Relaxed structures from a DFT study of the reaction O-Zr(C5H5)(NMe2)2* + NH3 → O-Zr(C5H5)(NH2)(NMe2)* + HNMe2 (co-reactant's ligand exchange; following O-H* + ZrCp(NMe2)3 → O-Zr(C5H5)(NMe2)2* + HNMe2; the grafted Zr is bonded to one O of the surface) on α-cristobalite SiO2(101) with 4.9 single silanols per nm²

They can include metastable forms and reference structures, such as a clean host or a free molecule. Learned potentials proposed many of the starting structures, and made any amorphous part.

A slab (C9H35N3O64Si32Zr), relaxed in r2SCAN+rVV10 with the first 40 atoms held:
144
Lattice="12.8567 0 0 -2.0524 12.6918 0 0 0 25" pbc="T T F"
H 7.08 2.814 6
H 3.353 5.987 6
H -0.375 9.16 6
H 8.755 12.333 6
H 1.73 0.184 6.474
H 10.859 3.357 6.474
H 7.132 6.53 6.474
H 3.405 9.703 6.474
O 5.86 1.102 7.332
O 2.133 4.275 7.332
O 11.262 7.448 7.332
O 7.535 10.621 7.332
Si 6.589 2.542 7.355
Si 2.862 5.715 7.355
Si -0.866 8.888 7.355
Si 8.264 12.061 7.355
Si 2.254 0.295 7.843
O 9.267 0.518 7.774
Si 11.383 3.467 7.843
O 5.539 3.691 7.774
Si 7.656 6.64 7.843
O 1.812 6.864 7.774
Si 3.929 9.813 7.843
O 10.941 10.037 7.774
O 0 2.816 7.898
O 9.129 5.989 7.898
O 5.402 9.162 7.898
O 1.675 12.335 7.898
Si 5.232 0.017 8.345
O 2.383 1.84 8.29
Si 1.505 3.19 8.345
O 11.512 5.013 8.29
Si 10.634 6.363 8.345
O 7.785 8.186 8.29
Si 6.907 9.536 8.345
O 4.058 11.358 8.29
O 7.806 2.577 8.414
O 4.078 5.75 8.414
O 0.351 8.923 8.414
O 9.481 12.096 8.414
Si 9.105 1.719 8.844
Si 10.777 11.242 8.839
O 10.408 2.673 8.865
Si 5.379 4.893 8.853
O 6.681 5.848 8.863
Si 1.65 8.064 8.857
O 2.953 9.019 8.863
O -0.774 12.192 8.866
O 1.553 3.829 9.823
O 10.647 7 9.831
O 6.969 10.168 9.823
O 5.224 0.602 9.857
O 8.902 1.12 10.328
O 10.53 10.677 10.324
O 5.207 4.325 10.356
O 1.461 7.49 10.357
O 0.145 2.147 11.249
O 5.49 8.494 11.203
Si 0.918 3.571 11.276
O 9.273 5.317 11.288
Si 10.026 6.747 11.297
Si 6.293 9.898 11.254
Si 4.637 0.382 11.351
O 1.789 11.675 11.426
O -0.121 4.757 11.618
O 5.284 11.114 11.576
O 3.646 1.61 11.713
O 9.004 7.936 11.677
Si 9.449 1.313 11.836
Si 11.102 10.844 11.821
Si 5.729 4.532 11.878
Si 1.964 7.679 11.887
O -0.306 10.164 11.923
O 10.921 0.664 11.995
O 7.192 3.889 12.089
O 3.442 7.056 12.081
O 9.585 2.872 12.215
Si 12.448 1.073 12.317
O 5.851 6.099 12.258
Si 4.979 7.453 12.341
O 2.065 9.224 12.319
O -1.605 12.398 12.266
O 5.853 0.408 12.427
O 2.078 3.59 12.398
Si 8.738 4.241 12.383
O 11.216 6.773 12.396
O 7.428 9.884 12.404
Si 1.176 10.58 12.465
Si 5.122 12.224 12.743
O 8.441 0.533 12.825
Si 3.422 2.782 12.809
Si -0.339 5.886 12.759
O 0.944 6.863 12.85
Si 8.789 9.1 12.784
O 10.051 10.107 12.805
O 4.684 3.784 12.855
O -0.218 1.809 13.767
O 5.16 8.169 13.802
O 8.905 4.827 13.883
H -0.659 8.88 13.97
O 1.159 11.1 13.961
H 9.806 4.962 14.201
O -0.683 5.167 14.181
H 6.013 8.036 14.234
H 5.026 10.505 14.165
O 4.961 11.469 14.176
O 3.26 2.196 14.317
H -0.308 4.29 14.315
O 8.526 8.51 14.272
H 2.483 1.663 14.52
H 12.49 1.294 14.565
H 9.293 8.35 14.832
C -0.702 9.078 15.028
H 4.376 0.716 15.099
H 3.36 12.139 15.12
H 10.573 10.63 15.163
H 3.19 9.672 15.405
N 2.61 12.594 15.639
C -1.548 10.017 15.66
H 0.855 7.72 15.84
H 10.81 12.595 15.934
C 0.097 8.471 16.015
Zr 0.848 10.978 15.995
H 5.081 0.236 16.499
H 0.491 1.529 16.494
C 3.362 9.577 16.487
N 1.942 0.014 16.729
C 0.569 0.446 16.697
H 3.327 8.497 16.708
H 4.393 9.92 16.675
C -1.288 9.961 17.056
N 2.379 10.321 17.239
C -0.282 9.005 17.271
H 2.836 1.806 17.464
H 0.048 0.284 17.656
C 2.654 0.76 17.757
H 11.078 10.548 17.816
H 3.618 0.303 17.988
H 0.14 8.734 18.226
C 2.44 10.058 18.649
H 2.082 0.779 18.697
H 2.332 8.984 18.887
H 3.4 10.381 19.081
H 1.649 10.595 19.178

A slab (C9H35N3O64Si32Zr), relaxed in r2SCAN+rVV10 with the first 40 atoms held:
144
Lattice="12.8567 0 0 -2.0524 12.6918 0 0 0 25" pbc="T T F"
H 7.08 2.814 6
H 3.353 5.987 6
H -0.375 9.16 6
H 8.755 12.333 6
H 1.73 0.184 6.474
H 10.859 3.357 6.474
H 7.132 6.53 6.474
H 3.405 9.703 6.474
O 5.86 1.102 7.332
O 2.133 4.275 7.332
O 11.262 7.448 7.332
O 7.535 10.621 7.332
Si 6.589 2.542 7.355
Si 2.862 5.715 7.355
Si -0.866 8.888 7.355
Si 8.264 12.061 7.355
Si 2.254 0.295 7.843
O 9.267 0.518 7.774
Si 11.383 3.467 7.843
O 5.539 3.691 7.774
Si 7.656 6.64 7.843
O 1.812 6.864 7.774
Si 3.929 9.813 7.843
O 10.941 10.037 7.774
O 0 2.816 7.898
O 9.129 5.989 7.898
O 5.402 9.162 7.898
O 1.675 12.335 7.898
Si 5.232 0.017 8.345
O 2.383 1.84 8.29
Si 1.505 3.19 8.345
O 11.512 5.013 8.29
Si 10.634 6.363 8.345
O 7.785 8.186 8.29
Si 6.907 9.536 8.345
O 4.058 11.358 8.29
O 7.806 2.577 8.414
O 4.078 5.75 8.414
O 0.351 8.923 8.414
O 9.481 12.096 8.414
Si 5.377 4.894 8.844
Si 1.65 8.063 8.842
Si 9.105 1.72 8.855
O 10.407 2.675 8.864
O 6.68 5.848 8.863
O 2.952 9.02 8.863
Si 10.784 11.238 8.851
O -0.775 12.197 8.863
O 5.221 0.643 9.828
O 1.522 3.849 9.821
O 10.667 6.991 9.828
O 6.928 10.17 9.834
O 5.175 4.315 10.334
O 1.449 7.438 10.313
O 10.632 10.647 10.349
O 8.914 1.165 10.364
O 0.08 2.201 11.234
Si 4.603 0.473 11.308
Si 0.868 3.616 11.275
O 9.176 5.382 11.284
Si 10.011 6.771 11.278
O 5.46 8.549 11.273
Si 6.272 9.947 11.29
O 1.766 11.76 11.415
O 3.618 1.708 11.623
O -0.15 4.821 11.633
O 9.013 8.005 11.587
O 5.291 11.177 11.646
Si 5.68 4.545 11.85
Si 1.964 7.688 11.822
Si 9.427 1.374 11.888
Si -1.717 10.89 11.87
O 10.894 0.742 12.089
O 7.134 3.874 12.07
O 3.419 7.023 12.057
O 2.123 9.257 12.124
O 5.851 6.116 12.197
O -0.267 10.258 12.163
O -1.62 12.465 12.203
Si 12.434 1.137 12.349
O 9.532 2.94 12.28
Si 4.946 7.45 12.35
O 5.835 0.53 12.356
O 2.013 3.606 12.411
Si 8.665 4.295 12.375
O 11.161 6.775 12.409
O 7.437 9.904 12.42
Si 1.295 10.611 12.463
Si 8.814 9.122 12.737
Si 3.366 2.808 12.798
O 4.626 3.837 12.841
Si -0.341 5.957 12.778
O 0.909 6.979 12.819
O 10.058 10.147 12.835
Si 5.064 12.328 12.768
O 8.41 0.596 12.877
O -0.272 1.773 13.836
O 8.882 4.881 13.879
O 5.044 8.049 13.857
H 8.654 5.803 14.039
O 1.607 11.036 13.975
H 0.61 2.031 14.13
O 3.139 2.135 14.241
O 8.616 8.344 14.165
H 5.903 8.361 14.159
O 4.782 11.685 14.238
O -0.46 5.338 14.269
H 3.898 11.293 14.294
H 6.144 2.36 14.373
H 11.689 4.705 14.422
H 2.481 8.038 14.597
H 4.013 1.986 14.727
H -1.884 11.906 14.74
H 9.246 8.549 14.86
H -0.306 12.586 15.132
H 6.014 0.985 15.243
N 5.665 1.935 15.161
C 2.193 8.336 15.591
C -1.172 12.055 15.558
H 0.09 7.645 15.74
H 10.152 10.017 15.831
H 5.953 2.443 15.989
Zr 1.234 10.65 15.953
C 0.939 8.13 16.2
N -0.786 10.783 16.154
H 0.416 0.041 16.288
H 4.059 9.281 16.335
C 3.034 8.996 16.519
C 10.922 10.056 16.62
H 11.189 9.039 16.906
N 2.097 12.202 17.03
H 4.088 11.498 17.1
H 2.342 0.583 17.255
H 3.797 1.573 17.339
H 5.953 0.519 17.464
C 1.005 8.662 17.514
H 10.449 10.545 17.483
C 3.373 0.594 17.606
C 3.435 12.222 17.585
C 2.3 9.185 17.714
H 0.207 8.669 18.241
H 2.657 9.669 18.61
H 3.354 0.531 18.704
H 3.43 12.015 18.668

A slab (C9H35N3O64Si32Zr), relaxed in r2SCAN+rVV10 with the first 40 atoms held:
144
Lattice="12.8567 0 0 -2.0524 12.6918 0 0 0 25" pbc="T T F"
H 7.08 2.814 6
H 3.353 5.987 6
H -0.375 9.16 6
H 8.755 12.333 6
H 1.73 0.184 6.474
H 10.859 3.357 6.474
H 7.132 6.53 6.474
H 3.405 9.703 6.474
O 5.86 1.102 7.332
O 2.133 4.275 7.332
O 11.262 7.448 7.332
O 7.535 10.621 7.332
Si 6.589 2.542 7.355
Si 2.862 5.715 7.355
Si -0.866 8.888 7.355
Si 8.264 12.061 7.355
Si 2.254 0.295 7.843
O 9.267 0.518 7.774
Si 11.383 3.467 7.843
O 5.539 3.691 7.774
Si 7.656 6.64 7.843
O 1.812 6.864 7.774
Si 3.929 9.813 7.843
O 10.941 10.037 7.774
O 0 2.816 7.898
O 9.129 5.989 7.898
O 5.402 9.162 7.898
O 1.675 12.335 7.898
Si 5.232 0.017 8.345
O 2.383 1.84 8.29
Si 1.505 3.19 8.345
O 11.512 5.013 8.29
Si 10.634 6.363 8.345
O 7.785 8.186 8.29
Si 6.907 9.536 8.345
O 4.058 11.358 8.29
O 7.806 2.577 8.414
O 4.078 5.75 8.414
O 0.351 8.923 8.414
O 9.481 12.096 8.414
Si 1.649 8.064 8.848
Si 9.111 1.723 8.851
O 10.407 2.682 8.863
Si 5.372 4.888 8.869
O 6.679 5.843 8.863
O 2.953 9.019 8.866
Si 10.779 11.242 8.852
O -0.77 12.188 8.865
O 1.522 3.908 9.773
O 10.664 6.998 9.827
O 6.954 10.156 9.829
O 5.215 0.609 9.852
O 1.432 7.481 10.339
O 8.968 1.16 10.359
O 5.172 4.338 10.381
O 10.558 10.71 10.364
O 0.198 2.134 11.149
Si 0.89 3.608 11.213
O 9.134 5.365 11.217
O 5.463 8.502 11.239
Si 4.601 0.432 11.343
Si 9.973 6.75 11.255
Si 6.26 9.914 11.258
O 1.758 11.705 11.414
O -0.224 4.734 11.557
O 8.989 7.986 11.584
O 5.262 11.146 11.551
O 3.613 1.651 11.683
Si 9.445 1.405 11.889
Si 5.603 4.514 11.94
Si 1.897 7.663 11.874
Si 11.049 10.886 11.895
O 3.377 7.071 12.104
O -0.351 10.234 12.095
O 10.941 0.869 12.171
O 7.094 3.926 12.17
O 9.493 2.972 12.27
O 2.071 3.73 12.281
O 5.745 6.09 12.32
O 2.001 9.215 12.297
O 5.825 0.427 12.413
Si 12.508 1.198 12.359
Si 8.633 4.332 12.37
O 11.115 6.718 12.403
Si 4.911 7.467 12.367
O 7.402 9.922 12.406
O -1.667 12.438 12.35
Si 1.188 10.605 12.451
Si -0.414 5.842 12.722
Si 8.74 9.083 12.746
Si 5.106 12.258 12.722
O 8.417 0.578 12.821
O 0.853 6.846 12.807
O 9.986 10.114 12.85
Si 3.261 2.756 12.855
O 4.586 3.734 12.92
O 0.002 1.972 13.751
O 8.879 5.048 13.824
O 5.063 8.204 13.825
H 0.995 2.072 13.916
O 1.351 11.123 13.97
H 9.792 4.998 14.142
O -0.715 5.1 14.143
H 4.832 10.532 14.085
O 4.995 11.482 14.148
O 2.691 2.099 14.172
H -0.411 4.182 14.203
H 8.683 7.388 14.205
H 5.954 8.202 14.198
O 8.458 8.327 14.163
H 11.454 8.56 14.349
H -1.034 12.512 14.558
H 0.322 8.627 14.668
H 5.428 0.325 15.029
C -0.66 8.686 15.146
H 3.224 1.122 15.331
H 2.959 8.675 15.471
N -0.94 12.61 15.57
H 1.179 0.921 15.711
H 5.253 1.965 15.68
H -0.741 7.82 15.824
N -0.847 9.949 15.833
C 5.109 0.901 15.894
H 9.892 9.893 15.898
Zr 0.878 11.098 15.876
H -1.834 12.303 15.936
N 3.681 0.638 16.16
H 4.079 11.003 16.184
C 2.659 9.291 16.308
C 10.765 9.954 16.562
C 3.257 10.518 16.685
H 5.722 0.622 16.751
H 3.31 2.474 17.146
H 0.965 8.158 17.191
C 1.616 9.017 17.217
H 10.703 9.092 17.247
H 10.664 10.846 17.189
C 3.254 1.4 17.344
H 2.229 1.15 17.623
C 2.574 10.999 17.823
C 1.549 10.08 18.146
H 3.898 1.168 18.193
H 2.802 11.904 18.364
H 0.848 10.162 18.965

A slab (C9H35N3O64Si32Zr), relaxed in r2SCAN+rVV10 with the first 40 atoms held:
144
Lattice="12.8567 0 0 -2.0524 12.6918 0 0 0 25" pbc="T T F"
H 7.08 2.814 6
H 3.353 5.987 6
H -0.375 9.16 6
H 8.755 12.333 6
H 1.73 0.184 6.474
H 10.859 3.357 6.474
H 7.132 6.53 6.474
H 3.405 9.703 6.474
O 5.86 1.102 7.332
O 2.133 4.275 7.332
O 11.262 7.448 7.332
O 7.535 10.621 7.332
Si 6.589 2.542 7.355
Si 2.862 5.715 7.355
Si -0.866 8.888 7.355
Si 8.264 12.061 7.355
Si 2.254 0.294 7.843
O 9.266 0.518 7.774
Si 11.383 3.467 7.843
O 5.539 3.691 7.774
Si 7.656 6.64 7.843
O 1.812 6.864 7.774
Si 3.929 9.813 7.843
O 10.942 10.037 7.774
O 0 2.816 7.898
O 9.129 5.989 7.898
O 5.402 9.162 7.898
O 1.675 12.335 7.898
Si 5.232 0.017 8.345
O 2.383 1.84 8.29
Si 1.505 3.19 8.345
O 11.512 5.013 8.29
Si 10.634 6.363 8.345
O 7.785 8.186 8.29
Si 6.907 9.536 8.345
O 4.058 11.358 8.29
O 7.806 2.577 8.414
O 4.078 5.75 8.414
O 0.351 8.923 8.414
O 9.48 12.096 8.414
Si 9.101 1.72 8.844
O 10.41 2.668 8.867
Si 5.38 4.893 8.854
O 6.681 5.85 8.863
Si 1.649 8.064 8.855
O 2.954 9.017 8.865
Si 10.776 11.239 8.853
O -0.774 12.189 8.866
O 5.228 0.629 9.848
O 1.553 3.825 9.823
O 10.676 7 9.825
O 6.972 10.17 9.821
O 8.841 1.155 10.331
O 5.215 4.326 10.36
O 1.457 7.487 10.355
O 10.542 10.686 10.353
O 9.275 5.277 11.22
O 5.514 8.472 11.196
Si 4.632 0.368 11.331
O 0.164 2.131 11.263
Si 0.928 3.562 11.282
Si 10.036 6.708 11.27
Si 6.301 9.889 11.25
O 1.789 11.649 11.315
O -0.119 4.746 11.614
O 8.998 7.892 11.631
O 5.276 11.088 11.575
Si 9.417 1.307 11.831
O 3.633 1.565 11.754
O 10.891 0.664 11.889
Si 5.717 4.52 11.889
Si 1.945 7.672 11.888
Si 11.063 10.844 11.877
O -0.327 10.199 12.011
O 7.194 3.91 12.12
O 3.431 7.071 12.101
Si 12.389 1.084 12.329
O 9.568 2.859 12.272
O 5.825 6.087 12.284
Si 4.974 7.455 12.339
O 2.042 9.222 12.315
O -1.681 12.395 12.336
O 5.834 0.365 12.419
O 2.103 3.605 12.385
Si 8.748 4.25 12.363
O 11.19 6.711 12.4
O 7.447 9.883 12.391
Si 1.193 10.603 12.407
Si 5.108 12.195 12.746
O 8.421 0.514 12.825
Si 3.406 2.746 12.841
Si -0.345 5.854 12.782
Si 8.771 9.031 12.758
O 10.036 10.036 12.842
O 4.688 3.743 12.855
O 0.936 6.852 12.855
O 12.437 1.73 13.82
O 8.982 4.94 13.826
O 5.152 8.188 13.795
H 12.199 2.66 13.914
O 1.305 11.226 13.873
H 4.888 10.463 14.103
H 9.892 4.912 14.156
O -0.653 5.124 14.188
H 6.052 8.185 14.15
O 8.442 8.321 14.19
O 4.967 11.424 14.171
O 3.062 2.247 14.326
H 8.748 7.412 14.294
H 0.152 4.876 14.781
H 3.44 1.516 14.903
H 10.753 11.893 14.911
H 1.412 0.171 15.037
H 2.871 8.757 15.027
H 1.902 3.636 15.252
H 5.833 0.282 15.511
H 2.152 5.232 15.475
N 1.471 4.492 15.605
C -1.366 12.279 15.623
H 5.486 1.964 15.932
Zr 1.228 11.318 15.867
C 2.595 9.207 15.97
C 5.328 0.92 16.237
H 0.179 0.302 16.284
N 3.903 0.606 16.299
H 10.424 9.975 16.311
H 4.262 10.644 16.335
H 0.644 8.243 16.443
N -0.728 11.204 16.37
H 1.34 4.383 16.603
C 1.427 8.936 16.72
C 3.334 10.199 16.66
C 11.15 10.376 17.032
H 3.372 2.494 17.084
H 5.819 0.783 17.212
H 2.177 1.21 17.345
C 3.246 1.425 17.307
H -1.232 9.537 17.537
C 2.625 10.536 17.837
H 10.583 10.95 17.778
C 1.448 9.759 17.873
H 3.666 1.251 18.309
H 0.69 9.802 18.64
H 2.925 11.273 18.567

A slab (C9H32N2O64Si32Zr), relaxed in r2SCAN+rVV10 with the first 40 atoms held:
140
Lattice="12.8567 0 0 -2.0524 12.6918 0 0 0 25" pbc="T T F"
H 7.08 2.814 6
H 3.353 5.987 6
H -0.375 9.16 6
H 8.755 12.333 6
H 1.73 0.184 6.474
H 10.859 3.357 6.474
H 7.132 6.53 6.474
H 3.405 9.703 6.474
O 5.86 1.102 7.332
O 2.133 4.275 7.332
O 11.262 7.448 7.332
O 7.535 10.621 7.332
Si 6.589 2.542 7.355
Si 2.862 5.715 7.355
Si -0.866 8.888 7.355
Si 8.264 12.061 7.355
Si 2.254 0.294 7.843
O 9.266 0.518 7.774
Si 11.383 3.467 7.843
O 5.539 3.691 7.774
Si 7.656 6.64 7.843
O 1.812 6.864 7.774
Si 3.929 9.813 7.843
O 10.942 10.037 7.774
O 0 2.816 7.898
O 9.129 5.989 7.898
O 5.402 9.162 7.898
O 1.675 12.335 7.898
Si 5.232 0.017 8.345
O 2.383 1.84 8.29
Si 1.505 3.19 8.345
O 11.512 5.013 8.29
Si 10.634 6.363 8.345
O 7.785 8.186 8.29
Si 6.907 9.536 8.345
O 4.058 11.358 8.29
O 7.806 2.577 8.414
O 4.078 5.75 8.414
O 0.351 8.923 8.414
O 9.48 12.096 8.414
Si 10.776 11.238 8.846
Si 9.11 1.721 8.853
O 10.408 2.679 8.863
Si 5.376 4.891 8.859
O 6.68 5.846 8.864
Si 1.65 8.066 8.856
O 2.954 9.019 8.864
O -0.775 12.189 8.866
O 1.523 3.861 9.804
O 10.666 7.009 9.822
O 6.956 10.173 9.821
O 5.222 0.613 9.852
O 10.53 10.651 10.328
O 8.952 1.155 10.358
O 5.188 4.333 10.367
O 1.454 7.516 10.365
O 0.133 2.153 11.226
Si 0.875 3.594 11.249
O 9.197 5.343 11.218
O 5.461 8.518 11.21
Si 6.263 9.927 11.247
Si 4.598 0.403 11.332
Si 9.987 6.756 11.255
O 1.733 11.695 11.368
O -0.179 4.772 11.592
O 8.964 7.959 11.589
O 5.26 11.151 11.553
O 3.617 1.636 11.683
Si 11.041 10.842 11.847
Si 9.43 1.377 11.891
Si 5.657 4.542 11.906
Si 1.914 7.711 11.907
O -0.359 10.182 12.025
O 7.135 3.942 12.149
O 3.394 7.111 12.14
O 10.907 0.791 12.164
O -1.662 12.403 12.231
O 9.519 2.945 12.271
O 2.053 3.662 12.342
O 5.773 6.114 12.279
O 2.014 9.26 12.348
O 5.792 0.399 12.43
Si 12.471 1.122 12.372
Si 8.682 4.318 12.37
O 11.138 6.764 12.394
Si 4.94 7.492 12.358
O 7.403 9.926 12.395
Si 1.145 10.627 12.442
Si -0.398 5.894 12.739
Si 8.731 9.073 12.742
Si 5.084 12.244 12.738
O 8.377 0.586 12.825
Si 3.335 2.78 12.804
O 0.873 6.889 12.839
O 9.992 10.083 12.825
O 4.626 3.766 12.879
O -0.099 1.795 13.829
O 8.916 5.028 13.824
O 5.158 8.219 13.809
O 1.19 11.245 13.92
H 0.838 1.833 14.094
H 4.964 10.504 14.12
O 2.86 2.166 14.209
H 9.824 4.982 14.156
O -0.744 5.169 14.16
H 6.059 8.186 14.159
O 8.411 8.336 14.161
O 4.955 11.468 14.159
H -0.366 4.295 14.307
H 8.708 7.422 14.252
H -1.412 11.376 14.615
H 3.374 1.571 14.869
H 3.302 9.211 15.126
H 5.912 0.466 15.279
H 5.573 2.176 15.597
C -1.779 11.513 15.631
H 10.351 12.334 15.608
H 10.549 10.596 15.925
Zr 1.242 11.557 15.883
C 5.447 1.155 15.983
C 2.865 9.585 16.04
N 4.033 0.839 16.158
H 0.993 8.389 16.193
N -0.676 11.811 16.532
C 1.642 9.151 16.602
H 4.298 11.155 16.687
H 5.995 1.09 16.933
H 3.62 2.767 16.915
C 3.387 10.606 16.864
H 2.375 1.554 17.242
C 3.451 1.713 17.174
C 1.418 9.889 17.79
C 2.491 10.792 17.949
C -1.135 11.986 17.891
H 0.212 0.134 17.958
H 3.898 1.542 18.163
H -1.656 11.092 18.263
H 0.567 9.786 18.445
H -0.302 12.201 18.564
H 2.612 11.505 18.753

A slab (C9H32N2O64Si32Zr), relaxed in r2SCAN+rVV10 with the first 40 atoms held:
140
Lattice="12.8567 0 0 -2.0524 12.6918 0 0 0 25" pbc="T T F"
H 7.08 2.814 6
H 3.353 5.987 6
H -0.375 9.16 6
H 8.755 12.333 6
H 1.73 0.184 6.474
H 10.859 3.357 6.474
H 7.132 6.53 6.474
H 3.405 9.703 6.474
O 5.86 1.102 7.332
O 2.133 4.275 7.332
O 11.262 7.448 7.332
O 7.535 10.621 7.332
Si 6.589 2.542 7.355
Si 2.862 5.715 7.355
Si -0.866 8.888 7.355
Si 8.264 12.061 7.355
Si 2.254 0.294 7.843
O 9.266 0.518 7.774
Si 11.383 3.467 7.843
O 5.539 3.691 7.774
Si 7.656 6.64 7.843
O 1.812 6.864 7.774
Si 3.929 9.813 7.843
O 10.942 10.037 7.774
O 0 2.816 7.898
O 9.129 5.989 7.898
O 5.402 9.162 7.898
O 1.675 12.335 7.898
Si 5.232 0.017 8.345
O 2.383 1.84 8.29
Si 1.505 3.19 8.345
O 11.512 5.013 8.29
Si 10.634 6.363 8.345
O 7.785 8.186 8.29
Si 6.907 9.536 8.345
O 4.058 11.358 8.29
O 7.806 2.577 8.414
O 4.078 5.75 8.414
O 0.351 8.923 8.414
O 9.48 12.096 8.414
Si 9.1 1.721 8.844
Si 1.651 8.066 8.85
O 10.41 2.668 8.867
Si 5.378 4.892 8.854
O 6.682 5.846 8.864
O 2.955 9.018 8.865
Si 10.777 11.238 8.854
O -0.775 12.191 8.865
O 5.23 0.634 9.844
O 1.548 3.821 9.826
O 10.682 6.982 9.837
O 6.975 10.177 9.818
O 8.835 1.164 10.334
O 1.464 7.487 10.348
O 5.193 4.327 10.356
O 10.561 10.67 10.352
O 9.292 5.247 11.228
O 5.561 8.447 11.189
Si 4.637 0.376 11.329
O 0.174 2.117 11.276
Si 0.945 3.542 11.29
Si 10.043 6.68 11.281
Si 6.318 9.879 11.251
O 1.796 11.656 11.312
O -0.108 4.724 11.639
O 5.275 11.058 11.59
O 9.007 7.859 11.654
Si 9.42 1.29 11.832
O 3.641 1.572 11.751
O 10.897 0.65 11.861
Si 5.712 4.5 11.881
Si 1.984 7.686 11.867
Si 11.087 10.822 11.876
O -0.298 10.19 12.021
O 7.189 3.87 12.06
O 3.462 7.068 12.068
Si 12.392 1.056 12.323
O 9.569 2.837 12.305
O 5.848 6.064 12.287
Si 5.006 7.437 12.332
O 2.083 9.231 12.294
O -1.674 12.374 12.329
O 5.851 0.366 12.405
O 2.115 3.602 12.392
Si 8.729 4.219 12.353
O 11.196 6.673 12.423
O 7.478 9.885 12.378
Si 1.223 10.606 12.413
Si 5.109 12.18 12.749
O 8.435 0.483 12.822
Si -0.299 5.872 12.759
O 0.965 6.871 12.834
Si 8.786 9.019 12.763
O 10.066 10.004 12.839
Si 3.412 2.736 12.864
O 4.698 3.73 12.862
O 12.415 1.677 13.825
O 8.893 4.924 13.821
O 5.169 8.179 13.783
H 12.129 2.589 13.929
O 1.355 11.215 13.88
H 4.867 10.465 14.123
H 9.757 4.835 14.238
O -0.556 5.176 14.221
H 6.061 8.171 14.157
O 8.441 8.328 14.201
O 4.951 11.425 14.179
O 3.059 2.218 14.329
H 8.726 7.415 14.312
H 0.229 4.954 14.728
H 3.461 1.512 14.911
H 10.812 11.866 14.91
H 1.451 0.172 15.061
H 2.972 8.763 15.083
H 5.894 0.33 15.565
C -1.319 12.256 15.631
Zr 1.291 11.322 15.884
H 5.49 2.006 15.96
C 2.68 9.225 16.015
H 0.208 0.257 16.302
N 3.945 0.607 16.323
C 5.359 0.961 16.276
H 10.496 9.939 16.296
H 4.332 10.679 16.382
N -0.668 11.181 16.367
H 0.736 8.248 16.48
C 3.404 10.23 16.703
C 1.509 8.951 16.756
C -1.634 10.333 17.02
H 3.319 2.484 17.068
H 5.838 0.851 17.26
C 3.248 1.416 17.314
H 2.19 1.152 17.354
H -1.149 9.489 17.507
H 10.653 10.888 17.78
C 1.512 9.784 17.902
C 2.683 10.57 17.87
H 3.674 1.278 18.319
H 2.97 11.315 18.598
H 0.747 9.828 18.662
